Relaxed structures from a DFT study of these cases:
- tetrakis(dimethylamido)hafnium adsorbed on a full inhibitor layer of bis(dimethylamino)dimethylsilane (bound by SiMe2(NMe2)2 + H* → SiC4H12N* + C2H7N; 1.4 per nm²) on Cu2O(100) with 5.6 bridging OH per nm² (a model of copper's native oxide)
- the reaction O-H* + Hf(NMe2)4 → O-Hf(NMe2)3* + HNMe2 (Hf(NMe2)4 = tetrakis(dimethylamido)hafnium) at a full inhibitor layer of bis(dimethylamino)dimethylsilane (bound by SiMe2(NMe2)2 + H* → SiC4H12N* + C2H7N; 1.4 per nm²) on Cu2O(100) with 5.6 bridging OH per nm² (a model of copper's native oxide)
- the reaction O-[C4H12NSi]* + Hf(NMe2)4 → O-Hf(NMe2)3* + [C4H12NSi]NMe2 (Hf(NMe2)4 = tetrakis(dimethylamido)hafnium) at a full inhibitor layer of bis(dimethylamino)dimethylsilane (bound by SiMe2(NMe2)2 + H* → SiC4H12N* + C2H7N; 1.4 per nm²) on Cu2O(100) with 5.6 bridging OH per nm² (a model of copper's native oxide)
- the reaction Hf(NMe2)4 → Hf(NMe2)3* + NMe2* (Hf(NMe2)4 = tetrakis(dimethylamido)hafnium) at a full inhibitor layer of bis(dimethylamino)dimethylsilane (bound by SiMe2(NMe2)2 + H* → SiC4H12N* + C2H7N; 1.4 per nm²) on Cu2O(100) with 5.6 bridging OH per nm² (a model of copper's native oxide)
- tetrakis(dimethylamido)hafnium adsorbed on a full inhibitor layer of bis(dimethylamino)dimethylsilane (bound by SiMe2(NMe2)2 + H* → SiC4H12N* + C2H7N; 1.4 per nm²), less one molecule per cell, on Cu2O(100) with 5.6 bridging OH per nm² (a model of copper's native oxide)
- the reaction O-H* + Hf(NMe2)4 → O-Hf(NMe2)3* + HNMe2 (Hf(NMe2)4 = tetrakis(dimethylamido)hafnium) at a full inhibitor layer of bis(dimethylamino)dimethylsilane (bound by SiMe2(NMe2)2 + H* → SiC4H12N* + C2H7N; 1.4 per nm²), less one molecule per cell, on Cu2O(100) with 5.6 bridging OH per nm² (a model of copper's native oxide)
- the reaction Hf(NMe2)4 → Hf(NMe2)3* + NMe2* (Hf(NMe2)4 = tetrakis(dimethylamido)hafnium) at a full inhibitor layer of bis(dimethylamino)dimethylsilane (bound by SiMe2(NMe2)2 + H* → SiC4H12N* + C2H7N; 1.4 per nm²), less one molecule per cell, on Cu2O(100) with 5.6 bridging OH per nm² (a model of copper's native oxide)
- the reaction O-[C4H12NSi]* + Hf(NMe2)4 → O-Hf(NMe2)3* + [C4H12NSi]NMe2 (Hf(NMe2)4 = tetrakis(dimethylamido)hafnium) at a full inhibitor layer of bis(dimethylamino)dimethylsilane (bound by SiMe2(NMe2)2 + H* → SiC4H12N* + C2H7N; 1.4 per nm²), less one molecule per cell, on Cu2O(100) with 5.6 bridging OH per nm² (a model of copper's native oxide)

They can include metastable forms and reference structures, such as a clean host or a free molecule. Learned potentials proposed many of the starting structures, and made any amorphous part.

A slab (C8Cu64H38N2O40Si2), relaxed in r2SCAN+rVV10 with the first 56 atoms held:
154
Lattice="11.9648 0 0 0 11.9648 0 0 0 27.5" pbc="T T F"
H 2.984 0.804 6.008
H 8.967 0.816 6.012
H 5.975 3.802 6.002
H 11.955 3.81 6.005
H 2.991 6.791 6.003
H 8.97 6.787 6
H 5.982 9.79 6.003
H 11.963 9.783 6.015
O 5.976 2.989 6.521
O 11.957 2.994 6.521
O 2.989 5.976 6.522
O 8.971 5.975 6.521
O 5.98 8.975 6.521
O 11.962 8.967 6.53
O 2.984 11.954 6.526
O 8.966 11.963 6.525
Cu 1.565 0.014 7.71
Cu 4.402 0.014 7.711
Cu 7.549 0.019 7.711
Cu 10.384 0.017 7.71
Cu 1.411 3.013 7.706
Cu 4.558 3.011 7.706
Cu 7.394 3.013 7.707
Cu 10.54 3.014 7.707
Cu 1.57 6.001 7.706
Cu 4.406 5.999 7.708
Cu 7.552 5.999 7.706
Cu 10.388 6.001 7.708
Cu 1.416 8.988 7.714
Cu 4.563 8.997 7.706
Cu 7.397 8.995 7.708
Cu 10.542 8.988 7.713
O 5.975 0.001 8.656
O 2.984 2.989 8.651
O 8.967 2.991 8.653
O 5.98 5.982 8.652
O 11.962 5.983 8.652
O 2.992 8.972 8.655
O 8.968 8.971 8.656
O 11.957 11.963 8.655
Cu 2.983 1.487 9.713
Cu 5.978 1.505 9.71
Cu 8.969 1.488 9.714
Cu 11.959 1.503 9.708
Cu 2.985 4.491 9.708
Cu 5.98 4.481 9.716
Cu 8.97 4.493 9.71
Cu 11.96 4.482 9.714
Cu 2.989 7.469 9.715
Cu 5.978 7.486 9.708
Cu 8.969 7.469 9.718
Cu 11.961 7.485 9.71
Cu 2.986 10.476 9.71
Cu 5.977 10.463 9.717
Cu 8.969 10.476 9.71
Cu 11.958 10.46 9.715
O 8.993 0.001 10.792
O 5.981 2.991 10.788
O 11.938 2.987 10.785
O 3.008 5.975 10.784
O 9.029 5.978 10.783
O 0.012 8.969 10.799
O 5.901 8.974 10.79
O 2.964 11.959 10.793
Cu 1.469 2.955 11.844
Cu 4.475 2.969 11.838
Cu 4.519 6.016 11.829
Cu 7.534 6.034 11.84
Cu 7.419 9.004 11.823
Cu 10.455 8.981 11.835
Cu 7.494 0.012 11.858
Cu 7.471 3.018 11.862
Cu 10.462 2.996 11.878
Cu 1.539 5.958 11.879
Cu 10.527 5.96 11.852
Cu 1.462 8.914 11.932
Cu 4.43 8.955 11.904
Cu 1.494 11.902 11.896
Cu 4.464 11.949 11.859
Cu 10.483 11.936 11.877
O 5.979 0.018 12.905
O 2.971 2.919 12.896
O 8.96 3.029 12.937
O 0.05 5.952 12.938
O 6.028 6.093 12.878
O 8.928 9.029 12.866
O 2.952 8.891 13.011
O 0.003 11.866 12.973
Cu 5.995 4.481 13.75
Cu 5.96 1.591 13.849
Cu 3.087 4.487 13.843
Cu 8.989 7.424 13.778
Cu 11.76 7.557 13.807
Cu 8.963 10.611 13.816
Cu 2.999 1.36 13.868
Cu 0.027 1.495 13.883
Cu 8.983 1.454 13.872
Cu 0.046 4.357 13.856
Cu 9.08 4.599 13.882
Cu 3.217 7.324 13.941
Cu 6.039 7.642 13.874
Cu 6.015 10.44 13.894
Cu 2.995 10.48 13.922
Cu 11.787 10.326 13.963
O 5.919 3.072 14.933
O 0.063 2.933 15.047
O 9.09 6.044 15.017
O 8.991 0.036 15.06
O 3.273 5.86 15.056
O 11.587 8.887 15.097
O 6.025 9.04 15.098
O 2.962 11.923 15.076
H 9.855 0.049 15.495
H 0.917 2.921 15.499
H 4.107 5.666 15.535
H 9.929 6.176 15.515
H 6.854 9.061 15.594
H 3.766 11.925 15.61
H 1.174 6.81 16.002
H 7.058 5.907 16.268
H 8.636 8.257 16.392
H 0.552 5.245 16.512
H 9.013 9.99 16.498
Si 5.971 3.299 16.558
H 8.374 3.884 16.579
Si 11.063 8.589 16.621
C 0.589 6.308 16.775
H 3.897 1.984 16.94
H 8.125 2.167 16.891
N 5.325 4.887 16.933
H 5.753 6.949 16.851
N 11.202 6.856 16.854
C 9.262 9.003 16.895
C 6.272 5.999 17.022
H 5.359 1.008 17.133
C 7.743 3.167 17.113
C 4.912 1.984 17.347
H 1.242 9.296 17.616
H 0.098 10.631 17.594
H 1.131 6.403 17.729
H 3.501 4.257 17.781
H 10.453 5.13 17.782
H 3.78 5.996 17.821
C 0.193 9.557 17.775
C 4.265 5.021 17.928
C 10.451 6.215 17.931
H 9.413 6.547 17.926
H 6.754 6.052 18.011
H 9.009 8.997 17.959
H 7.858 3.349 18.186
H 4.845 2.082 18.433
H 11.913 9.373 18.825
H 10.882 6.415 18.924
H 4.642 4.945 18.959

A slab (C8Cu64H38N2O40Si2), relaxed in r2SCAN+rVV10 with the first 56 atoms held:
154
Lattice="11.9648 0 0 0 11.9648 0 0 0 27.5" pbc="T T F"
H 2.984 0.804 6.008
H 8.967 0.816 6.012
H 5.975 3.802 6.002
H 11.955 3.81 6.005
H 2.991 6.791 6.003
H 8.97 6.787 6
H 5.982 9.79 6.003
H 11.963 9.783 6.015
O 5.976 2.989 6.521
O 11.957 2.994 6.521
O 2.989 5.976 6.522
O 8.971 5.975 6.521
O 5.98 8.975 6.521
O 11.962 8.967 6.53
O 2.984 11.954 6.526
O 8.966 11.963 6.525
Cu 1.565 0.014 7.71
Cu 4.402 0.014 7.711
Cu 7.549 0.019 7.711
Cu 10.384 0.017 7.71
Cu 1.411 3.013 7.706
Cu 4.558 3.011 7.706
Cu 7.394 3.013 7.707
Cu 10.54 3.014 7.707
Cu 1.57 6.001 7.706
Cu 4.406 5.999 7.708
Cu 7.552 5.999 7.706
Cu 10.388 6.001 7.708
Cu 1.416 8.988 7.714
Cu 4.563 8.997 7.706
Cu 7.397 8.995 7.708
Cu 10.542 8.988 7.713
O 5.975 0.001 8.656
O 2.984 2.989 8.651
O 8.967 2.991 8.653
O 5.98 5.982 8.652
O 11.962 5.983 8.652
O 2.992 8.972 8.655
O 8.968 8.971 8.656
O 11.957 11.963 8.655
Cu 2.983 1.487 9.713
Cu 5.978 1.505 9.71
Cu 8.969 1.488 9.714
Cu 11.959 1.503 9.708
Cu 2.985 4.491 9.708
Cu 5.98 4.481 9.716
Cu 8.97 4.493 9.71
Cu 11.96 4.482 9.714
Cu 2.989 7.469 9.715
Cu 5.978 7.486 9.708
Cu 8.969 7.469 9.718
Cu 11.961 7.485 9.71
Cu 2.986 10.476 9.71
Cu 5.977 10.463 9.717
Cu 8.969 10.476 9.71
Cu 11.958 10.46 9.715
O 8.948 0.001 10.795
O 6 2.99 10.8
O 11.888 2.986 10.787
O 3.055 5.977 10.779
O 8.988 5.98 10.788
O 0.002 8.969 10.789
O 5.955 8.972 10.788
O 2.99 11.959 10.794
Cu 1.44 2.944 11.824
Cu 4.475 2.964 11.831
Cu 1.56 5.921 11.835
Cu 10.503 5.936 11.828
Cu 7.455 8.991 11.844
Cu 10.462 8.99 11.842
Cu 4.481 0.004 11.878
Cu 7.466 0.045 11.886
Cu 7.451 3.044 11.933
Cu 10.419 3.004 11.902
Cu 4.55 5.983 11.853
Cu 7.521 5.99 11.885
Cu 1.488 8.931 11.871
Cu 4.479 8.957 11.883
Cu 1.492 11.935 11.867
Cu 10.439 11.962 11.872
O 2.951 2.914 12.864
O 0.053 5.862 12.869
O 6.032 5.982 12.947
O 2.98 8.92 12.943
O 8.957 9.039 12.896
O 11.947 11.917 12.922
O 5.972 0.061 12.966
O 8.944 3.082 13.008
Cu 2.969 1.331 13.814
Cu 5.771 4.371 13.806
Cu 3.013 4.522 13.772
Cu 9.074 7.472 13.846
Cu 11.962 7.467 13.751
Cu 0.029 1.505 13.894
Cu 8.952 1.491 13.912
Cu 0.067 4.314 13.864
Cu 9.205 4.646 13.946
Cu 3.113 7.353 13.889
Cu 6.017 7.584 13.855
Cu 11.942 10.342 13.862
Cu 6.03 10.437 13.89
Cu 2.972 10.491 13.882
Cu 8.923 10.6 13.866
Cu 5.789 1.598 13.96
O 11.882 8.862 14.947
O 3.126 5.9 15.011
O 8.957 0.046 15.062
O 0.048 2.917 15.081
O 5.598 3.035 15.095
O 9.246 6.104 15.063
O 6.067 9.002 15.058
O 2.984 11.911 15.065
H 3.965 5.766 15.507
H 6.934 8.979 15.484
H 3.844 11.894 15.507
H 8.149 0.064 15.589
H 0.87 2.891 15.588
H 10.07 6.304 15.565
H 7.174 5.088 16.006
H 1.08 6.118 16.172
H 2.646 3.704 16.387
H 3.002 1.965 16.489
H 6.571 6.663 16.508
Si 5.068 3.342 16.617
Si 11.828 8.654 16.576
H 2.288 8.224 16.742
H 11.827 4.989 16.784
C 6.593 5.6 16.775
C 3.263 2.95 16.887
N 5.235 5.069 16.853
N 11.274 7.018 16.913
H 9.609 9.705 16.873
C 0.327 5.968 16.951
H 1.921 9.927 17.019
H 10.901 10.881 16.999
C 1.587 8.907 17.233
C 10.61 9.867 17.283
H 5.984 1.28 17.64
H 7.202 2.556 17.585
H 7.13 5.502 17.731
C 6.144 2.353 17.775
H 4.481 6.809 17.752
H 3.446 5.392 17.922
C 4.483 5.726 17.919
H 9.849 5.803 17.862
H 0.847 5.934 17.922
H 9.462 7.522 17.867
H 3.01 2.956 17.951
C 10.277 6.806 17.961
H 1.653 8.743 18.312
H 10.548 9.821 18.373
H 5.937 2.585 18.824
H 4.916 5.544 18.914
H 10.703 6.89 18.972

A slab (C16Cu64H62HfN6O40Si2), relaxed in r2SCAN+rVV10 with the first 56 atoms held:
191
Lattice="11.9648 0 0 0 11.9648 0 0 0 30" pbc="T T F"
H 2.984 0.804 6.008
H 8.967 0.816 6.012
H 5.975 3.802 6.002
H 11.955 3.81 6.005
H 2.991 6.791 6.003
H 8.97 6.787 6
H 5.982 9.79 6.003
H 11.963 9.783 6.015
O 5.976 2.989 6.521
O 11.957 2.994 6.521
O 2.989 5.976 6.522
O 8.971 5.975 6.521
O 5.98 8.975 6.521
O 11.962 8.967 6.53
O 2.984 11.954 6.526
O 8.966 11.963 6.525
Cu 1.565 0.014 7.71
Cu 4.402 0.014 7.711
Cu 7.549 0.019 7.712
Cu 10.384 0.017 7.71
Cu 1.411 3.013 7.706
Cu 4.558 3.011 7.706
Cu 7.394 3.013 7.707
Cu 10.54 3.014 7.707
Cu 1.57 6.001 7.707
Cu 4.406 5.999 7.709
Cu 7.552 5.999 7.706
Cu 10.388 6.001 7.708
Cu 1.416 8.988 7.714
Cu 4.563 8.997 7.707
Cu 7.397 8.995 7.708
Cu 10.542 8.988 7.713
O 5.975 0.001 8.656
O 2.984 2.989 8.651
O 8.967 2.991 8.653
O 5.98 5.982 8.652
O 11.962 5.983 8.652
O 2.992 8.972 8.655
O 8.968 8.971 8.656
O 11.957 11.963 8.655
Cu 2.983 1.487 9.713
Cu 5.978 1.505 9.71
Cu 8.969 1.488 9.714
Cu 11.959 1.503 9.708
Cu 2.985 4.491 9.708
Cu 5.98 4.481 9.716
Cu 8.97 4.493 9.71
Cu 11.96 4.482 9.714
Cu 2.989 7.469 9.715
Cu 5.978 7.486 9.708
Cu 8.969 7.469 9.718
Cu 11.961 7.485 9.71
Cu 2.986 10.476 9.71
Cu 5.977 10.463 9.717
Cu 8.969 10.476 9.71
Cu 11.958 10.46 9.715
O 6.007 2.993 10.808
O 11.831 2.985 10.781
O 3.068 5.979 10.767
O 8.933 5.98 10.777
O 6.02 8.971 10.785
O 11.904 8.965 10.792
O 3.055 11.96 10.794
O 8.975 11.963 10.812
Cu 1.392 2.926 11.802
Cu 4.475 2.975 11.839
Cu 1.54 5.937 11.768
Cu 4.552 5.948 11.846
Cu 10.46 5.927 11.782
Cu 1.452 8.959 11.84
Cu 4.518 8.987 11.844
Cu 4.555 0.07 11.877
Cu 7.51 0.101 11.932
Cu 10.361 2.886 11.902
Cu 7.478 5.925 11.883
Cu 10.422 9.046 11.886
Cu 7.493 9.095 11.878
Cu 1.55 11.895 11.856
Cu 10.481 11.916 11.888
Cu 7.44 2.928 11.972
O 2.913 2.928 12.825
O 0.027 5.876 12.781
O 2.985 8.997 12.855
O 0.053 11.789 12.916
O 6.015 0.211 13.014
O 6.008 5.898 12.964
O 8.95 9.201 12.995
O 8.919 2.814 13.06
Cu 2.937 4.559 13.694
Cu 11.927 7.448 13.712
Cu 5.983 7.571 13.736
Cu 3.021 1.36 13.786
Cu 11.917 1.447 13.789
Cu 11.921 4.324 13.757
Cu 9.103 4.512 13.779
Cu 3.043 7.428 13.795
Cu 9.018 7.54 13.778
Cu 3.108 10.53 13.841
Cu 6.064 10.506 13.794
Cu 5.729 4.326 13.89
Cu 11.915 10.216 13.881
Cu 5.725 1.739 14.029
Cu 9.204 1.265 14.068
Cu 9.137 10.657 14.126
O 9.124 6.036 14.825
O 11.787 2.906 14.926
O 2.962 5.971 14.894
O 6.2 9.016 14.902
O 11.809 8.75 15.007
O 3.182 11.941 15.027
H 7.143 8.922 15.117
O 5.534 3.098 15.298
H 4.078 0.009 15.388
H 9.944 6.147 15.357
O 9.311 11.951 15.413
H 3.76 5.842 15.475
H 0.539 2.888 15.573
H 8.188 2.608 15.718
H 6.813 5.535 15.847
H 0.162 11.451 15.894
H 2.416 3.701 15.97
H 1.116 0.947 16.095
H 9.561 3.609 16.231
H 0.965 5.686 16.236
H 6.421 0.517 16.253
H 7.748 10.56 16.298
H 2.869 2.074 16.527
H 6.114 7.027 16.476
C 0.574 0.168 16.649
C 8.616 3.154 16.567
H 2.214 7.695 16.619
Si 11.807 8.303 16.583
H 5.436 11.015 16.56
C 2.987 3.144 16.719
Si 4.798 3.572 16.684
C 6.231 5.955 16.67
H 7.919 3.967 16.797
H 11.606 4.631 16.766
N 4.913 5.334 16.772
N 11.153 6.684 16.794
H 9.754 9.56 16.875
C 0.143 5.587 16.95
C 6.22 11.672 16.961
H 1.992 9.385 17.065
C 1.591 8.377 17.202
N 7.451 10.912 17.21
H 1.344 11.582 17.216
Hf 9.475 0.386 17.432
N 11.508 0.693 17.499
H 9.241 7.247 17.487
C 10.659 9.448 17.482
H 9.577 5.526 17.554
H 6.817 5.84 17.597
H 6.467 9.068 17.588
H 11.146 10.419 17.594
N 8.796 2.282 17.712
H 2.557 3.343 17.705
C 10.017 6.513 17.701
H 4.151 7.028 17.748
H 5.874 0.141 17.898
H 3.148 5.586 17.906
C 4.178 5.943 17.882
H 0.448 2.537 18.034
H 0.568 5.55 17.967
H 6.57 2.432 18.064
C 7.151 9.766 18.083
C 5.557 2.814 18.211
H 1.68 8.108 18.259
H 8.069 9.255 18.364
C 0.105 1.592 18.484
H 10.382 9.11 18.479
H 4.93 1.998 18.579
H 9.92 3.68 18.846
H 10.303 6.599 18.761
C 9.007 3.069 18.912
H 4.646 5.739 18.857
H 0.979 1.143 18.986
H 5.592 3.562 19.009
H 6.675 10.131 18.991
H 8.169 3.763 19.08
H 11.338 1.837 19.255
N 9.387 11.82 19.457
H 7.369 0.435 19.625
H 9.099 2.423 19.784
H 11.371 11.207 19.754
C 8.178 0.016 20.231
C 10.434 11.299 20.303
H 10.181 10.305 20.714
H 7.823 11.032 20.669
H 8.328 0.703 21.081
H 10.617 11.954 21.172

A slab (C14Cu64H55HfN5O40Si2), relaxed in r2SCAN+rVV10 with the first 56 atoms held:
181
Lattice="11.9648 0 0 0 11.9648 0 0 0 30" pbc="T T F"
H 2.984 0.804 6.008
H 8.967 0.816 6.012
H 5.975 3.802 6.002
H 11.955 3.81 6.005
H 2.991 6.791 6.003
H 8.97 6.787 6
H 5.982 9.79 6.003
H 11.963 9.783 6.015
O 5.976 2.989 6.521
O 11.957 2.994 6.521
O 2.989 5.976 6.522
O 8.971 5.975 6.521
O 5.98 8.975 6.521
O 11.962 8.967 6.53
O 2.984 11.954 6.526
O 8.966 11.963 6.525
Cu 1.565 0.014 7.71
Cu 4.402 0.014 7.711
Cu 7.549 0.019 7.712
Cu 10.384 0.017 7.71
Cu 1.411 3.013 7.706
Cu 4.558 3.011 7.706
Cu 7.394 3.013 7.707
Cu 10.54 3.014 7.707
Cu 1.57 6.001 7.707
Cu 4.406 5.999 7.709
Cu 7.552 5.999 7.706
Cu 10.388 6.001 7.708
Cu 1.416 8.988 7.714
Cu 4.563 8.997 7.707
Cu 7.397 8.995 7.708
Cu 10.542 8.988 7.713
O 5.975 0.001 8.656
O 2.984 2.989 8.651
O 8.967 2.991 8.653
O 5.98 5.982 8.652
O 11.962 5.983 8.652
O 2.992 8.972 8.655
O 8.968 8.971 8.656
O 11.957 11.963 8.655
Cu 2.983 1.487 9.713
Cu 5.978 1.505 9.71
Cu 8.969 1.488 9.714
Cu 11.959 1.503 9.708
Cu 2.985 4.491 9.708
Cu 5.98 4.481 9.716
Cu 8.97 4.493 9.71
Cu 11.96 4.482 9.714
Cu 2.989 7.469 9.715
Cu 5.978 7.486 9.708
Cu 8.969 7.469 9.718
Cu 11.961 7.485 9.71
Cu 2.986 10.476 9.71
Cu 5.977 10.463 9.717
Cu 8.969 10.476 9.71
Cu 11.958 10.46 9.715
O 8.993 0.002 10.799
O 5.992 2.99 10.798
O 11.856 2.988 10.778
O 3.064 5.976 10.777
O 9.004 5.979 10.786
O 5.979 8.972 10.786
O 11.911 8.969 10.797
O 3.001 11.959 10.795
Cu 1.415 2.941 11.796
Cu 4.456 2.95 11.814
Cu 1.567 6.008 11.832
Cu 4.57 5.972 11.841
Cu 10.514 6.016 11.833
Cu 4.481 8.967 11.85
Cu 4.512 0.005 11.859
Cu 7.518 0.052 11.898
Cu 7.441 3.018 11.931
Cu 10.384 2.996 11.889
Cu 7.542 5.97 11.889
Cu 1.436 8.948 11.874
Cu 7.458 9.025 11.872
Cu 10.429 9.013 11.894
Cu 1.511 11.871 11.88
Cu 10.477 11.908 11.892
O 2.921 2.893 12.833
O 6.008 0.072 12.948
O 6.05 5.946 12.941
O 0.066 6.069 12.873
O 2.966 8.94 12.891
O 8.926 3.038 13.013
O 8.928 9.107 12.965
O 0.016 11.782 12.954
Cu 0.025 4.448 13.738
Cu 3.017 4.534 13.685
Cu 2.999 1.289 13.757
Cu 0.008 1.468 13.764
Cu 5.738 4.341 13.801
Cu 3.164 7.372 13.82
Cu 6.009 7.564 13.822
Cu 9.01 1.425 13.904
Cu 5.76 1.597 13.947
Cu 9.181 4.658 13.87
Cu 9.046 7.517 13.877
Cu 11.844 7.609 13.862
Cu 6.009 10.446 13.868
Cu 3.05 10.485 13.86
Cu 11.851 10.259 13.989
Cu 8.982 10.651 13.971
O 11.958 2.968 14.846
O 3.137 5.912 14.932
O 9.222 6.097 15.032
O 6 8.991 15.01
O 3.095 11.896 15.046
O 5.503 3.018 15.093
O 9.054 0.078 15.153
O 11.669 8.881 15.211
H 0.778 2.97 15.41
H 3.977 11.905 15.443
H 3.921 5.749 15.497
H 10.064 6.234 15.522
H 6.83 8.978 15.505
H 6.939 5.09 15.915
H 2.652 2.201 16.007
H 9.829 2.807 15.999
H 0.177 11.471 16.032
H 2.408 3.967 16.156
H 1.169 5.807 16.219
H 1.014 1.026 16.33
H 2.446 7.72 16.346
Si 4.781 3.256 16.547
H 6.281 6.611 16.515
C 2.919 3.099 16.574
H 8.701 4.039 16.559
H 11.859 4.695 16.725
Si 0.063 8.368 16.734
C 0.485 0.203 16.823
C 6.408 5.546 16.752
H 2.274 9.419 16.788
H 6.863 10.838 16.81
C 9.38 3.248 16.901
N 11.386 6.739 16.935
N 5.108 4.923 16.952
C 0.384 5.643 16.96
C 1.905 8.41 16.996
Hf 9.355 0.447 17.07
H 4.794 0.992 17.449
H 10.211 3.713 17.446
H 1.232 11.645 17.442
N 11.319 0.66 17.594
H 6.424 1.683 17.565
H 2.568 2.937 17.598
H 7.05 5.479 17.642
C 5.362 1.9 17.683
N 8.722 2.249 17.712
H 9.814 5.611 17.763
H 7.2 9.42 17.829
H 10.132 9.542 17.837
C 7.108 10.52 17.83
H 0.865 5.536 17.948
H 4.322 6.61 17.926
C 10.334 6.551 17.935
H 9.593 7.346 17.867
H 2.156 8.167 18.033
C 11.192 9.378 18.043
C 4.408 5.528 18.079
H 3.398 5.126 18.169
H 11.642 10.358 18.183
H 0.337 2.384 18.342
N 8.32 11.164 18.293
H 6.245 10.771 18.463
C 11.753 1.496 18.694
H 5.164 2.132 18.733
H 7.428 3.521 18.8
C 8.22 2.774 18.954
H 4.934 5.366 19.031
H 10.731 6.534 18.963
H 11.258 8.846 18.996
H 10.903 1.844 19.284
H 0.465 0.947 19.369
H 9.018 3.27 19.531
H 7.805 1.971 19.565
C 8.624 10.828 19.665
H 8.75 9.743 19.805
H 9.554 11.308 19.981
H 7.822 11.154 20.344

A slab (C16Cu64H62HfN6O40Si2), relaxed in r2SCAN+rVV10 with the first 56 atoms held:
191
Lattice="11.9648 0 0 0 11.9648 0 0 0 30" pbc="T T F"
H 2.984 0.804 6.008
H 8.967 0.816 6.012
H 5.975 3.802 6.002
H 11.955 3.81 6.005
H 2.991 6.791 6.003
H 8.97 6.787 6
H 5.982 9.79 6.003
H 11.963 9.783 6.015
O 5.976 2.989 6.521
O 11.957 2.994 6.521
O 2.989 5.976 6.522
O 8.971 5.975 6.521
O 5.98 8.975 6.521
O 11.962 8.967 6.53
O 2.984 11.954 6.526
O 8.966 11.963 6.525
Cu 1.565 0.014 7.71
Cu 4.402 0.014 7.711
Cu 7.549 0.019 7.712
Cu 10.384 0.017 7.71
Cu 1.411 3.013 7.706
Cu 4.558 3.011 7.706
Cu 7.394 3.013 7.707
Cu 10.54 3.014 7.707
Cu 1.57 6.001 7.707
Cu 4.406 5.999 7.709
Cu 7.552 5.999 7.706
Cu 10.388 6.001 7.708
Cu 1.416 8.988 7.714
Cu 4.563 8.997 7.707
Cu 7.397 8.995 7.708
Cu 10.542 8.988 7.713
O 5.975 0.001 8.656
O 2.984 2.989 8.651
O 8.967 2.991 8.653
O 5.98 5.982 8.652
O 11.962 5.983 8.652
O 2.992 8.972 8.655
O 8.968 8.971 8.656
O 11.957 11.963 8.655
Cu 2.983 1.487 9.713
Cu 5.978 1.505 9.71
Cu 8.969 1.488 9.714
Cu 11.959 1.503 9.708
Cu 2.985 4.491 9.708
Cu 5.98 4.481 9.716
Cu 8.97 4.493 9.71
Cu 11.96 4.482 9.714
Cu 2.989 7.469 9.715
Cu 5.978 7.486 9.708
Cu 8.969 7.469 9.718
Cu 11.961 7.485 9.71
Cu 2.986 10.476 9.71
Cu 5.977 10.463 9.717
Cu 8.969 10.476 9.71
Cu 11.958 10.46 9.715
O 8.913 -0.001 10.789
O 6.041 2.989 10.8
O 11.861 2.987 10.794
O 2.883 5.971 10.761
O 8.881 5.983 10.777
O 0.075 8.972 10.794
O 6.127 8.98 10.783
O 3.051 11.955 10.795
Cu 7.272 6.048 11.703
Cu 1.514 0.002 11.812
Cu 10.441 0.02 11.803
Cu 1.421 2.9 11.833
Cu 4.499 2.945 11.809
Cu 1.401 5.858 11.84
Cu 10.397 5.933 11.812
Cu 4.378 6.027 11.811
Cu 1.63 8.932 11.807
Cu 7.425 0.05 11.876
Cu 7.495 3.149 11.941
Cu 10.402 3.126 11.933
Cu 7.629 8.891 11.876
Cu 10.559 8.891 11.895
Cu 4.542 11.948 11.891
Cu 4.733 8.888 11.989
O 11.948 0.038 12.841
O 2.971 2.806 12.826
O 11.863 5.828 12.904
O 5.839 6.24 12.859
O 3.13 8.746 12.879
O 5.991 0.028 13.029
O 9.11 8.741 12.955
O 8.958 3.322 13.078
Cu 6.184 10.176 13.639
Cu 8.901 1.614 13.743
Cu 5.803 4.594 13.686
Cu 8.491 5.003 13.732
Cu 0.248 7.437 13.699
Cu 0.242 10.421 13.725
Cu 2.891 4.367 13.794
Cu 2.946 7.175 13.839
Cu 3.179 10.313 13.83
Cu 8.796 10.333 13.787
Cu 3.065 1.278 13.854
Cu 0.014 1.541 13.889
Cu 5.882 1.656 13.872
Cu 0.089 4.298 13.905
Cu 6.525 7.798 13.869
H 8.774 7.287 14.078
O 8.123 6.665 14.457
O 8.874 0.011 14.645
O 0.477 8.92 14.739
O 5.71 3.191 14.887
O 3.032 11.767 14.936
O 2.88 5.747 15.005
O 0.035 2.908 15.123
H 8.169 0.056 15.302
H 10.541 6.154 15.546
H 0.845 2.873 15.646
H 3.697 5.598 15.554
Cu 7.002 9.264 15.675
H 3.68 11.671 15.682
H 9.978 7.811 15.816
H 6.691 6.007 16.022
H 5.28 10.553 16.189
C 10.452 6.955 16.302
Si 0.543 8.782 16.397
H 10.643 10.368 16.426
Si 5.552 3.444 16.507
H 2.793 7.825 16.504
H 2.851 9.591 16.579
H 3.333 2.413 16.684
H 5.49 7.118 16.703
H 0.199 11.202 16.7
H 7.956 3.94 16.768
N 4.946 5.079 16.788
H 0.669 5.399 16.753
C 5.961 6.131 16.824
N 11.738 7.315 16.855
C 2.312 8.71 16.932
O 4.751 11.014 16.862
H 8.815 11.16 16.861
H 4.597 1.234 17.014
C 11.595 10.304 16.961
H 9.763 6.585 17.073
H 7.214 11.934 17.067
C 4.297 2.271 17.186
H 7.628 2.26 17.178
C 7.244 3.279 17.272
C 0.432 6.19 17.483
N 7.237 9.863 17.509
C 7.904 11.179 17.464
H 2.508 11.638 17.525
H 9.174 8.968 17.643
H 3.121 4.638 17.761
H 6.506 6.141 17.779
C 4.019 5.236 17.915
H 3.725 6.286 17.988
H 1.362 6.5 17.956
H 2.428 8.673 18.016
H 11.391 10.328 18.034
H 7.831 7.918 18.106
C 8.198 8.943 18.139
H 4.135 2.389 18.26
H 7.245 3.533 18.336
H 11.751 5.752 18.254
H 8.198 11.496 18.471
C 2.371 11.814 18.59
H 2.156 0.922 18.733
Hf 5.249 10.386 18.788
H 4.467 4.951 18.878
H 1.466 11.274 18.914
H 6.054 1.227 19.128
H 8.375 9.224 19.189
N 3.523 11.395 19.347
N 4.779 8.619 19.756
H 5.532 6.641 19.942
H 6.763 7.906 19.91
C 6.561 0.855 20.023
H 7.616 1.169 19.959
H 3.123 7.307 19.989
H 2.74 9.043 20.044
N 6.421 11.388 20.137
C 5.756 7.672 20.254
C 3.482 8.295 20.319
C 3.319 11.72 20.746
H 3.211 0.842 20.898
H 6.121 1.374 20.889
H 2.397 11.257 21.134
C 7.08 10.882 21.315
H 8.165 11.073 21.292
H 5.777 7.668 21.356
H 3.53 8.26 21.419
H 6.931 9.805 21.416
H 4.152 11.373 21.359
H 6.695 11.359 22.231
